Relaxed structures from a DFT study of an O vacancy near the interface of amorphous Al2O3 on amorphous In3GaZn2O8

They can include metastable forms and reference structures, such as a clean host or a free molecule. Learned potentials proposed many of the starting structures, and made any amorphous part.

A periodic cell (Al52Ga10In30O157Zn20, charge +2), relaxed in r2SCAN:
269
Lattice="11 0 0 0 11 0 0 0 26.1985" pbc="T T T"
O 7.546 9.501 0.248
O 0.345 10.095 0.193
In 8.201 3.562 0.455
In 2.546 3.802 0.629
O 5.545 7.176 0.574
Zn 6.949 0.269 0.835
Zn 3.577 0.405 0.801
O 9.225 5.221 1.004
Ga 5.727 5.306 1.046
In 3.484 7.499 1.062
O 1.348 7.761 1.133
In 9.392 9.125 1.105
O 5.979 3.246 1.16
O 3.853 5.261 1.405
In 0.096 6.071 1.439
Zn 0.035 2.512 1.645
O 9.173 2.277 1.735
O 3.279 9.715 1.719
O 3.303 2.102 1.917
Zn 1.345 9.726 1.956
O 1.034 4.062 2.266
O 5.863 0.16 2.449
O 9.455 7.519 2.44
O 0.864 0.845 2.532
O 8.858 10.553 2.574
Zn 8.464 5.762 2.725
In 5.339 2.169 2.817
O 6.53 5.678 2.753
O 3.937 7.306 3.136
Zn 4.125 5.238 3.405
Ga 10.344 0.141 3.483
Ga 2.345 1.571 3.455
Zn 8.88 2.766 3.568
O 0.577 6.566 3.64
O 0.256 9.484 3.631
In 4.297 9.491 3.556
O 7.166 2.01 3.963
O 9.452 4.549 4.029
O 4.714 3.584 4.225
Ga 10.192 7.779 4.16
O 6.167 8.949 4.186
In 7.273 10.725 4.164
O 3.561 0.412 4.27
In 0.656 4.491 4.338
Zn 2.332 7.169 4.287
O 10.039 1.514 4.62
In 6.428 6.924 4.589
O 2.663 5.338 4.831
O 1.77 2.617 4.855
O 8.546 7.163 5.055
O 3 8.743 5.229
Zn 1.218 9.501 5.358
O 8.824 10.161 5.609
In 6.347 2.911 5.66
O 6.852 5.025 5.706
O 10.857 8.148 5.931
Zn 4.334 0.514 6.047
O 6.374 0.511 6.016
In 3.198 3.891 6.127
In 8.961 5.057 6.073
O 5.246 7.031 6.342
O 0.104 4.855 6.355
In 9.127 1.053 6.476
Zn 1.221 1.564 6.456
O 4.548 2.388 6.614
O 8.182 2.998 6.779
O 1.334 10.653 6.846
In 8.857 8.454 6.915
Zn 0.409 6.606 7.07
In 3.913 8.316 7.16
Zn 5.875 5.521 7.346
O 10.679 1.791 7.537
O 2.142 2.865 7.659
O 9.377 6.486 7.682
O 4.311 10.359 7.656
O 1.823 7.794 7.874
O 4.199 4.743 8.094
In 6.423 10.802 8.057
O 7.217 8.819 8.2
Ga 0.951 9.499 8.191
O 8.347 0.61 8.412
In 3.998 2.59 8.686
O 10.195 9.207 8.795
O 5.944 1.768 8.929
In 7.788 2.811 8.879
In 0.378 3.057 8.936
O 6.856 4.846 8.952
Zn 8.636 5.661 9.256
O 4.377 8.119 9.326
O 9.513 3.918 9.683
Zn 2.347 7.55 9.805
O 1.79 9.713 9.84
In 3.914 10.185 9.906
O 3.179 1.163 10.025
In 4.89 5.2 10.07
In 6.557 8.284 10.148
In 9.255 0.111 10.184
O 1.776 3.655 10.324
Ga 10.168 8.07 10.313
O 6.012 10.37 10.315
O 10.786 1.475 10.45
O 8.52 7.209 10.483
Zn 1.387 0.456 10.646
O 0.566 6.934 10.56
O 4.622 3.257 10.739
O 7.992 1.755 10.9
Zn 6.002 1.688 10.955
O 3.226 6.285 11.033
O 6.019 6.465 11.265
Ga 2.973 2.63 11.486
O 9.86 9.524 11.526
In 1.446 5.258 11.623
In 9.468 2.994 11.742
O 3.696 9.539 12.041
Zn 7.88 6.262 12.142
O 2.065 1.185 12.337
In 4.434 7.458 12.358
O 10.835 4.339 12.604
O 8.035 4.409 12.633
O 6.197 8.655 12.556
Zn 5.475 10.443 12.743
O 5.294 1.362 12.764
O 2.739 3.967 12.754
O 10.023 1.494 13.303
Ga 9.855 8.865 13.266
O 8.599 7.524 13.508
Ga 0.843 1.319 13.647
In 2.367 9.398 13.605
O 0.537 8.187 13.688
O 3.138 7.425 13.956
Ga 5.799 2.272 14.243
Al 0.086 4.136 14.317
Al 7.867 4.146 14.34
O 5.493 4.099 14.435
Zn 3.418 4.321 14.393
In 6.978 8.403 14.524
O 7.622 2.402 14.638
O 1.223 10.803 14.61
O 6.355 10.427 14.652
O 0.941 2.704 14.824
O 1.238 5.347 14.774
O 9.424 9.893 14.801
Al 0.864 7.036 15.004
In 9.146 1.005 15.159
O 9.527 4.388 15.191
O 7.375 5.582 15.324
O 5.489 7.325 15.48
Al 5.586 5.481 15.712
O 3.177 9.38 15.652
O 3.796 5.652 15.813
O 10.251 7.143 15.827
Al 3.637 7.555 15.826
O 5.186 1.675 15.972
Al 8.951 5.966 16.059
Al 5.947 0.111 16.174
Al 9.866 8.857 16.206
Al 1.863 10.401 16.281
O 2.876 3.451 16.366
O 1.894 7.091 16.411
Al 1.198 2.522 16.624
Al 2.131 5.203 16.555
O 8.177 8.312 16.607
O 10.297 1.92 16.706
O 2.044 1.008 16.925
O 0.304 9.622 16.946
O 7.683 0.028 16.992
Al 4.419 2.932 17.072
O 0.473 4.203 17.09
Al 9.713 3.518 17.327
O 5.657 4.319 17.251
O 5.493 9.838 17.312
O 8.696 5.119 17.605
Al 7.188 9.319 17.596
O 7.942 2.726 17.651
O 3.934 7.643 17.817
Al 7.19 4.23 18.136
O 2.623 10.115 18.244
O 2.393 5.261 18.35
Al 4.149 9.273 18.307
Al 7.863 1.169 18.392
O 4.131 2.017 18.546
Al 0.817 9.54 18.688
Al 2.477 1.01 18.756
O 1.361 2.516 18.754
Al 2.654 6.916 18.796
Al 0.982 4.351 19.02
O 6.397 0.637 19.23
O 10.066 3.41 19.154
O 1.26 7.916 19.183
O 7.121 8.837 19.25
O 9.295 0.826 19.349
O 10.093 9.063 19.318
O 10.856 5.705 19.372
O 0.784 0.16 19.533
Al 10.834 1.818 19.522
O 7.432 4.461 19.862
Al 9.272 4.969 19.934
Al 10.594 7.378 19.887
Al 4.935 1.507 20.079
O 4.662 9.285 20.082
O 8.828 6.774 20.151
Al 6.384 10.149 20.342
Al 9.466 10.353 20.323
Al 7.311 7.465 20.416
O 3.256 0.743 20.484
O 3.375 6.774 20.451
O 5.923 6.383 20.651
O 1.718 4.35 20.864
O 5.8 2.759 21.047
Al 4.77 7.694 21.135
O 0.426 1.885 21.245
Al 6.107 4.604 21.222
O 7.96 10.418 21.185
Al 1.001 0.178 21.446
O 5.482 0.27 21.464
O 2.005 9.694 21.545
O 9.764 4.609 21.621
Al 2.874 5.514 21.561
O 10.99 7.376 21.614
Al 3.753 10.284 21.618
O 10.442 10.398 21.749
O 6.558 8.505 21.751
Al 1.309 3.117 22.069
O 4.309 4.611 22.12
Al 6.456 1.636 22.385
Al 1.441 8.153 22.355
Al 0.034 5.728 22.5
O 3.933 8.506 22.465
O 8.109 2.296 22.726
O 1.887 6.413 22.729
Al 7.568 9.637 22.728
O 7.115 4.904 22.762
Al 8.72 4.09 22.946
O 2.72 2.472 22.978
O 0.621 4.105 23.32
O 1.012 0.416 23.416
O 3.896 10.945 23.378
Al 4.109 3.462 23.483
O 8.979 8.977 23.529
Al 10.451 10.102 23.474
O 6.895 0.071 23.578
O 5.53 2.416 23.711
O 9.797 5.919 23.779
Al 2.602 0.952 23.908
O 0.654 8.804 23.859
O 4.942 6.459 23.978
Al 4.128 7.956 24.138
Al 6.489 5.791 24.201
Al 8.594 1.655 24.33
Al 9.228 7.415 24.439
Al 5.326 10.83 24.425
O 9.827 0.416 24.593
O 9.297 3.421 24.584
O 7.509 7.144 24.8
O 5.377 9.107 24.795
Al 0.018 3.952 24.964
O 3.961 3.448 25.275
O 2.788 8.096 25.269
Al 0.498 0.681 25.441
O 6.539 4.628 25.541
O 2.301 0.75 25.592
Al 5.643 2.641 25.594
Al 0.99 8.428 25.618
O 7.435 1.827 25.665
O 10.229 7.785 25.837
Al 6.534 8.237 25.822
O 5.153 0.813 25.88
O 0.386 2.421 25.867
O 0.997 5.034 25.954

A periodic cell (Al52Ga10In30O157Zn20), relaxed in r2SCAN:
269
Lattice="11 0 0 0 11 0 0 0 26.1985" pbc="T T T"
O 7.541 9.473 0.222
O 0.354 10.073 0.179
In 8.177 3.53 0.458
O 5.5 7.15 0.527
In 2.555 3.746 0.648
Zn 6.997 0.252 0.845
Zn 3.6 0.36 0.791
O 9.233 5.189 0.953
Ga 5.712 5.277 1.028
O 5.978 3.184 1.133
In 3.448 7.466 1.074
O 1.312 7.726 1.111
In 9.387 9.096 1.109
O 3.847 5.225 1.394
In 0.109 6.006 1.462
Zn 0.029 2.424 1.648
O 9.156 2.241 1.711
O 3.273 9.674 1.706
O 3.292 2.053 1.899
Zn 1.338 9.724 1.956
O 1.024 3.989 2.261
O 5.864 0.135 2.408
O 9.466 7.472 2.412
O 0.86 0.789 2.554
O 8.857 10.539 2.551
O 6.537 5.652 2.7
Zn 8.469 5.726 2.695
In 5.33 2.13 2.815
O 3.93 7.273 3.127
Zn 4.148 5.223 3.412
Ga 10.322 0.084 3.538
Ga 2.344 1.535 3.463
Zn 8.88 2.742 3.556
O 0.592 6.517 3.616
O 0.247 9.434 3.617
In 4.295 9.459 3.556
O 7.167 1.983 3.944
O 9.456 4.529 3.999
Ga 10.208 7.731 4.141
O 6.185 8.923 4.136
O 3.604 0.403 4.245
O 4.73 3.562 4.202
In 7.269 10.712 4.161
In 0.664 4.44 4.339
Zn 2.337 7.139 4.314
O 10.057 1.521 4.606
In 6.447 6.905 4.58
O 2.667 5.304 4.813
O 1.794 2.588 4.867
O 8.563 7.149 5.03
O 3.006 8.731 5.216
Zn 1.219 9.476 5.359
In 6.35 2.894 5.65
O 8.883 10.173 5.552
O 6.859 5.013 5.679
O 10.885 8.106 5.905
Zn 4.334 0.505 6.048
O 6.38 0.497 6.004
In 8.972 5.037 6.061
In 3.203 3.905 6.161
O 0.116 4.837 6.339
O 5.233 7.01 6.315
In 9.154 1.055 6.479
Zn 1.252 1.557 6.485
O 4.546 2.379 6.611
O 8.193 2.992 6.762
O 1.349 10.64 6.836
In 8.898 8.456 6.891
Zn 0.42 6.583 7.086
In 3.928 8.308 7.167
Zn 5.899 5.525 7.332
O 10.701 1.79 7.55
O 2.146 2.873 7.692
O 9.392 6.473 7.656
O 4.322 10.358 7.662
O 1.839 7.783 7.878
O 4.215 4.735 8.086
O 7.219 8.824 8.118
In 6.441 10.818 8.056
Ga 0.976 9.498 8.202
O 8.364 0.628 8.419
In 4.008 2.588 8.699
O 10.219 9.188 8.782
O 5.947 1.774 8.939
In 7.804 2.818 8.872
O 6.881 4.852 8.931
In 0.383 3.052 8.974
Zn 8.667 5.671 9.245
O 4.394 8.117 9.346
O 9.528 3.933 9.705
Zn 2.378 7.539 9.805
O 1.817 9.725 9.85
In 3.939 10.203 9.902
O 3.187 1.182 10.06
In 4.926 5.213 10.052
In 6.625 8.286 10.077
In 9.235 0.121 10.237
Ga 10.225 8.097 10.331
O 6.041 10.36 10.329
O 1.789 3.662 10.37
O 10.784 1.493 10.486
O 8.579 7.229 10.464
O 0.614 6.944 10.59
Zn 1.385 0.459 10.665
O 4.635 3.282 10.772
O 7.98 1.794 10.911
Zn 6.006 1.731 10.971
O 3.258 6.281 11.068
O 6.082 6.474 11.23
Ga 2.986 2.65 11.514
In 1.454 5.271 11.647
O 9.999 9.533 11.575
In 9.439 3.028 11.771
Zn 7.946 6.293 12.114
O 3.748 9.58 12.055
In 4.511 7.519 12.258
O 2.058 1.219 12.366
O 10.822 4.375 12.63
O 6.299 8.642 12.564
O 8.018 4.45 12.655
Zn 5.554 10.444 12.724
O 5.311 1.374 12.787
O 2.755 3.983 12.825
O 9.963 1.451 13.304
Ga 9.981 8.874 13.308
O 8.749 7.496 13.501
Ga 0.783 1.34 13.622
In 2.449 9.41 13.64
O 0.657 8.181 13.791
O 3.466 7.543 14.032
Ga 5.814 2.254 14.28
Al 0.036 4.211 14.345
Zn 3.649 4.536 14.283
Al 7.735 4.226 14.356
In 7.128 8.409 14.475
O 7.617 2.457 14.639
O 5.64 4.121 14.591
O 6.337 10.334 14.649
O 1.206 10.817 14.587
O 0.808 2.724 14.822
O 1.202 5.409 14.835
O 9.397 9.864 14.826
In 9.095 1.034 15.181
O 9.473 4.449 15.248
Al 0.798 7.076 15.156
O 7.375 5.778 15.26
O 3.882 5.719 15.804
O 3.114 9.41 15.758
O 5.089 1.476 15.879
Al 5.671 5.569 15.943
Al 3.654 7.619 15.891
O 10.224 7.244 15.97
O 5.628 7.527 15.97
Al 8.931 6.04 16.091
Al 6.101 0.027 16.202
O 2.803 3.476 16.305
Al 9.72 8.944 16.327
Al 1.782 10.449 16.254
Al 2.196 5.197 16.537
O 1.945 7.099 16.465
Al 1.07 2.574 16.603
O 8.054 8.315 16.64
O 2.189 1.119 16.745
O 7.766 0.337 16.764
O 10.29 1.961 16.781
Al 3.737 2.112 16.804
O 0.236 9.733 16.975
O 0.454 4.244 17.123
Al 9.683 3.599 17.341
Al 6.449 8.339 17.385
O 5.442 9.86 17.364
O 5.894 5.05 17.566
O 7.93 2.877 17.72
O 8.781 5.232 17.665
O 3.928 7.731 17.891
Al 7.862 1.229 18.283
Al 7.272 4.406 18.271
O 2.396 5.266 18.343
Al 4.024 9.392 18.322
O 2.511 10.242 18.258
O 4.034 1.801 18.496
O 1.33 2.471 18.72
Al 0.766 9.568 18.701
Al 2.639 6.918 18.808
Al 2.395 1 18.961
Al 0.973 4.369 19.014
O 6.406 0.631 19.116
O 6.778 8.487 19.128
O 10.1 3.47 19.184
O 1.272 7.964 19.177
O 10.084 9.061 19.306
O 9.24 0.868 19.351
O 10.898 5.75 19.438
Al 10.772 1.851 19.536
O 0.712 0.177 19.586
Al 10.61 7.413 19.946
Al 4.965 1.482 20.017
O 7.543 4.493 20.003
Al 9.331 5.01 20.015
O 4.531 9.326 20.1
Al 6.32 10.077 20.109
O 8.843 6.816 20.262
Al 9.44 10.365 20.27
Al 7.235 7.347 20.428
O 3.333 6.755 20.466
O 3.231 0.808 20.573
O 5.845 6.284 20.698
O 1.742 4.298 20.845
O 5.813 2.738 20.985
O 7.888 10.138 20.977
Al 6.111 4.563 21.249
Al 4.731 7.658 21.174
O 5.519 0.239 21.349
O 0.383 1.908 21.256
Al 0.904 0.197 21.533
O 1.956 9.75 21.532
Al 2.88 5.464 21.564
O 0.07 7.409 21.649
Al 3.715 10.313 21.584
O 9.837 4.601 21.665
O 6.423 8.384 21.772
O 10.319 10.451 21.768
Al 1.299 3.113 22.084
O 4.304 4.549 22.127
Al 6.459 1.598 22.334
Al 1.576 8.151 22.377
O 3.743 8.424 22.476
Al 0.074 5.747 22.555
Al 7.493 9.546 22.614
O 8.115 2.264 22.696
O 7.123 4.865 22.785
O 1.9 6.351 22.753
O 2.71 2.445 22.977
Al 8.744 4.088 22.954
O 3.918 10.923 23.325
O 1.005 0.433 23.413
O 0.648 4.093 23.354
O 6.885 0.007 23.465
Al 4.104 3.413 23.483
O 8.905 8.901 23.454
Al 10.363 10.004 23.465
O 5.528 2.363 23.668
O 9.778 5.902 23.778
O 0.667 8.812 23.843
Al 2.62 0.921 23.892
O 4.927 6.429 23.928
Al 4.102 7.909 24.149
Al 6.466 5.758 24.199
Al 8.621 1.635 24.303
Al 9.179 7.381 24.433
Al 5.347 10.795 24.379
O 9.809 0.349 24.569
O 9.316 3.38 24.565
O 5.37 9.07 24.739
O 7.476 7.104 24.807
Al 0.035 3.89 24.987
O 3.967 3.392 25.266
O 2.767 8.063 25.265
Al 0.51 0.622 25.395
O 6.517 4.593 25.526
O 2.32 0.686 25.566
O 7.44 1.788 25.618
Al 5.645 2.584 25.576
Al 0.968 8.416 25.613
O 5.159 0.765 25.832
O 10.197 7.812 25.784
Al 6.511 8.219 25.812
O 0.38 2.348 25.855
O 1.008 4.979 25.965

A periodic cell (Al52Ga10In30O157Zn20, charge +2), relaxed in HSE06:
269
Lattice="11 0 0 0 11 0 0 0 26.1985" pbc="T T T"
O 7.529 9.451 0.236
O 0.335 10.044 0.2
In 8.204 3.514 0.445
O 5.508 7.164 0.552
In 2.586 3.749 0.655
Zn 6.928 0.215 0.797
Zn 3.591 0.341 0.768
O 9.239 5.157 1.016
Ga 5.735 5.299 1.03
O 5.999 3.183 1.134
In 3.457 7.462 1.08
O 1.313 7.694 1.119
In 9.372 9.073 1.086
O 3.872 5.215 1.407
In 0.107 5.989 1.445
Zn 0.059 2.42 1.627
O 9.187 2.245 1.716
O 3.273 9.668 1.735
O 3.314 2.036 1.908
Zn 1.334 9.69 1.945
O 1.049 3.982 2.279
O 5.877 0.133 2.433
O 9.481 7.471 2.408
O 0.876 0.785 2.563
O 8.871 10.487 2.577
O 6.527 5.675 2.738
Zn 8.469 5.725 2.721
In 5.365 2.127 2.789
O 3.931 7.266 3.132
Zn 4.146 5.183 3.406
Ga 10.342 0.078 3.499
Ga 2.365 1.52 3.458
Zn 8.902 2.711 3.551
O 0.592 6.502 3.629
O 0.265 9.43 3.632
In 4.281 9.445 3.564
O 7.176 1.971 3.953
O 9.457 4.502 4.027
Ga 10.218 7.732 4.12
O 4.74 3.516 4.201
O 6.152 8.935 4.19
In 7.275 10.698 4.151
O 3.575 0.364 4.281
In 0.666 4.439 4.332
Zn 2.349 7.101 4.298
O 10.047 1.465 4.618
In 6.437 6.914 4.59
O 2.686 5.269 4.834
O 1.793 2.571 4.857
O 8.55 7.14 5.007
O 2.99 8.697 5.227
Zn 1.215 9.457 5.372
In 6.367 2.898 5.627
O 8.834 10.159 5.59
O 6.864 5.008 5.694
O 10.848 8.105 5.903
Zn 4.379 0.517 6.042
O 6.41 0.505 6.02
In 3.193 3.831 6.135
In 8.973 5.023 6.051
O 0.112 4.843 6.324
O 5.229 6.998 6.321
In 9.128 1.038 6.476
Zn 1.216 1.539 6.465
O 4.594 2.394 6.632
O 8.171 2.975 6.777
In 8.873 8.423 6.838
O 1.296 10.629 6.844
Zn 0.404 6.587 7.064
In 3.924 8.312 7.138
Zn 5.873 5.487 7.329
O 10.665 1.834 7.511
O 9.368 6.46 7.64
O 4.341 10.347 7.643
O 2.172 2.815 7.679
O 1.816 7.794 7.866
In 6.453 10.803 8.05
O 4.21 4.718 8.119
O 7.22 8.798 8.052
Ga 0.965 9.496 8.213
O 8.37 0.601 8.429
In 4.033 2.577 8.704
O 10.218 9.225 8.828
In 7.804 2.799 8.874
O 6.871 4.835 8.946
O 5.967 1.752 8.992
In 0.396 3.01 8.956
Zn 8.665 5.64 9.236
O 4.376 8.108 9.272
O 9.534 3.894 9.678
Zn 2.359 7.574 9.794
O 1.848 9.723 9.834
In 6.575 8.218 9.945
In 3.969 10.19 9.895
O 3.237 1.163 10.055
In 4.891 5.216 10.065
In 9.283 0.117 10.204
O 6.069 10.242 10.237
O 1.779 3.685 10.312
Ga 10.184 8.099 10.338
O 8.541 7.229 10.428
O 10.829 1.445 10.45
O 0.58 6.962 10.575
Zn 1.455 0.452 10.688
O 4.623 3.296 10.767
O 8.032 1.766 10.909
Zn 6.034 1.782 11.018
O 3.247 6.33 11.047
O 6.035 6.539 11.172
Ga 2.962 2.701 11.502
In 1.445 5.294 11.593
O 9.902 9.53 11.571
In 9.476 3.021 11.752
Zn 7.894 6.364 12.117
O 3.715 9.582 12.064
In 4.484 7.526 12.294
O 2.063 1.28 12.354
O 10.854 4.362 12.586
O 8.035 4.485 12.566
O 2.731 4.063 12.749
O 6.22 8.63 12.687
O 5.385 1.372 12.807
Zn 5.474 10.438 12.854
Ga 9.944 8.888 13.328
O 10.023 1.546 13.356
O 8.682 7.534 13.524
Ga 0.844 1.373 13.673
In 2.458 9.396 13.704
O 0.629 8.202 13.774
O 3.467 7.555 14.063
Ga 5.825 2.306 14.3
Al 0.12 4.226 14.301
Al 7.941 4.239 14.272
Zn 3.39 4.379 14.419
O 5.375 4.098 14.544
In 7.099 8.485 14.548
O 7.644 2.535 14.593
O 1.262 10.842 14.596
O 6.251 10.378 14.732
O 0.965 2.791 14.817
O 1.245 5.448 14.807
O 9.389 9.902 14.821
O 9.549 4.552 15.107
In 9.1 1.086 15.206
O 7.329 5.644 15.242
Al 0.786 7.101 15.153
Al 5.6 5.462 15.811
O 3.104 9.404 15.777
O 3.845 5.764 15.868
O 10.193 7.257 15.932
O 5.234 1.676 16
Al 8.914 6.04 16.02
Al 3.631 7.616 15.95
O 5.672 7.441 16.052
Al 6.068 0.12 16.279
Al 9.729 8.966 16.326
Al 1.796 10.483 16.305
O 2.894 3.534 16.37
O 1.896 7.123 16.487
Al 1.17 2.603 16.62
Al 2.153 5.254 16.604
O 8.05 8.345 16.613
O 10.315 2.037 16.699
O 7.788 0.325 16.758
O 2.035 1.1 16.909
Al 4.45 2.959 17.028
O 0.238 9.716 16.968
O 0.479 4.278 17.115
O 5.688 4.353 17.301
Al 9.72 3.59 17.395
Al 6.463 8.39 17.393
O 5.429 9.873 17.379
O 8.668 5.187 17.555
O 7.994 2.81 17.728
O 3.912 7.731 17.923
Al 7.22 4.28 18.185
Al 7.897 1.181 18.296
O 2.529 10.231 18.27
O 2.385 5.301 18.396
Al 4.026 9.392 18.357
O 4.15 2.091 18.511
Al 2.496 1.125 18.734
Al 0.776 9.593 18.704
O 1.342 2.552 18.781
Al 2.626 6.949 18.868
O 6.408 0.627 19.095
Al 0.961 4.395 19.06
O 6.771 8.488 19.13
O 10.095 3.482 19.197
O 1.266 7.988 19.211
O 10.074 9.055 19.283
O 9.262 0.879 19.356
O 10.837 5.77 19.395
O 0.679 0.177 19.595
Al 10.813 1.854 19.553
O 7.464 4.556 19.894
Al 5.004 1.54 20.001
Al 9.288 5.032 20.02
Al 10.602 7.429 19.954
O 4.543 9.329 20.135
Al 6.327 10.09 20.127
O 8.825 6.829 20.296
Al 9.474 10.368 20.254
O 3.312 0.831 20.398
O 3.328 6.765 20.506
Al 7.222 7.373 20.451
O 5.831 6.311 20.732
O 1.703 4.351 20.889
O 5.858 2.768 21.005
O 7.91 10.139 20.958
Al 4.715 7.685 21.214
O 5.545 0.284 21.342
O 0.391 1.906 21.276
Al 6.104 4.585 21.268
Al 0.888 0.19 21.496
O 2.001 9.802 21.54
Al 3.729 10.417 21.5
Al 2.874 5.481 21.613
O 0.111 7.405 21.644
O 9.817 4.605 21.652
O 6.416 8.422 21.783
O 10.324 10.428 21.766
Al 1.298 3.116 22.089
O 4.296 4.546 22.153
Al 6.484 1.626 22.342
Al 1.632 8.158 22.383
Al 0.083 5.747 22.543
O 3.679 8.36 22.519
Al 7.525 9.568 22.602
O 8.13 2.288 22.727
O 7.131 4.874 22.791
O 1.888 6.34 22.804
O 2.703 2.428 22.983
Al 8.775 4.134 22.996
O 3.927 10.935 23.274
O 0.978 0.415 23.42
O 0.624 4.08 23.358
O 6.901 0.013 23.462
Al 4.101 3.393 23.493
O 8.921 8.905 23.454
Al 10.39 10.004 23.46
O 5.531 2.356 23.683
O 9.747 5.887 23.749
Al 2.602 0.881 23.867
O 0.688 8.806 23.85
O 4.934 6.419 23.991
Al 6.479 5.757 24.212
Al 4.091 7.89 24.175
Al 8.626 1.627 24.309
Al 5.345 10.797 24.34
Al 9.183 7.38 24.41
O 9.806 0.335 24.582
O 9.331 3.377 24.608
O 5.352 9.077 24.74
O 7.484 7.111 24.804
Al 0.065 3.838 24.992
O 3.977 3.373 25.282
O 2.773 8.047 25.31
Al 0.512 0.585 25.381
O 2.325 0.614 25.541
O 7.443 1.787 25.625
Al 5.657 2.571 25.577
O 6.55 4.615 25.562
Al 0.968 8.394 25.613
O 5.17 0.741 25.827
O 10.199 7.784 25.778
Al 6.499 8.214 25.79
O 0.419 2.307 25.858
O 1.014 4.928 25.989
